Relaxed structures: Fm-3m CaO(100) on F-43m YPtSb(100)

4 cells of CaO(100) on 2 of YPtSb(100), with [01-1] along [001]; the film is strained by −3.1% and −3.1% in the plane and +1.8% along its normal. The learned potential PET-MAD placed the film on the substrate, for up to three pairs of terminations. DFT then relaxed up to 6 Å on each side of the interface, with the rest of the substrate held and the rest of the film rigid, and the same atoms of each slab alone.

The strained slab of Fm-3m CaO(100) alone (32 Ca and 32 O atoms), relaxed in r2SCAN+rVV10:
64
Lattice="4.6425 4.6425 0 -4.6425 4.6425 0 0 0 30.24" pbc="T T F"
Ca 0.001 4.623 6.626
Ca -2.32 6.944 6.626
Ca 2.323 6.944 6.627
Ca 0.001 9.266 6.626
O 0.001 2.302 6.654
O -2.32 4.623 6.654
O 2.323 4.623 6.654
O 0.001 6.944 6.654
Ca 0.001 2.302 9.033
Ca -2.32 4.624 9.033
O 0.001 4.623 9.022
Ca 2.322 4.623 9.033
O -2.32 6.945 9.022
Ca 0.001 6.945 9.033
O 2.322 6.945 9.022
O 0.001 9.266 9.022
O 0.001 2.303 11.457
O -2.32 4.624 11.457
Ca 0.001 4.624 11.457
O 2.322 4.624 11.457
Ca -2.32 6.946 11.457
O 0.001 6.946 11.457
Ca 2.322 6.946 11.457
Ca 0.001 9.267 11.457
Ca 0.001 2.303 13.897
Ca -2.32 4.624 13.897
O 0.001 4.624 13.897
Ca 2.322 4.624 13.897
O -2.32 6.946 13.897
Ca 0.001 6.946 13.897
O 2.322 6.946 13.897
O 0.001 9.267 13.897
O 0.001 2.303 16.337
O -2.32 4.624 16.337
Ca 0.001 4.624 16.337
O 2.322 4.624 16.337
Ca -2.32 6.946 16.337
O 0.001 6.946 16.337
Ca 2.322 6.946 16.337
Ca 0.001 9.267 16.337
Ca 0.001 2.303 18.777
Ca -2.32 4.624 18.777
O 0.001 4.624 18.777
Ca 2.322 4.624 18.777
O -2.32 6.946 18.777
Ca 0.001 6.946 18.777
O 2.322 6.946 18.777
O 0.001 9.267 18.777
O 0.001 2.303 21.192
O -2.32 4.624 21.192
Ca 0.005 4.625 21.207
O 2.323 4.624 21.192
Ca -2.317 6.947 21.207
O 0.001 6.946 21.192
Ca 2.326 6.947 21.207
Ca 0.005 9.268 21.207
Ca 0.002 2.301 23.625
Ca -2.319 4.622 23.625
O 0.001 4.622 23.582
Ca 2.323 4.622 23.625
O -2.32 6.943 23.582
Ca 0.002 6.943 23.625
O 2.322 6.943 23.582
O 0.001 9.264 23.582
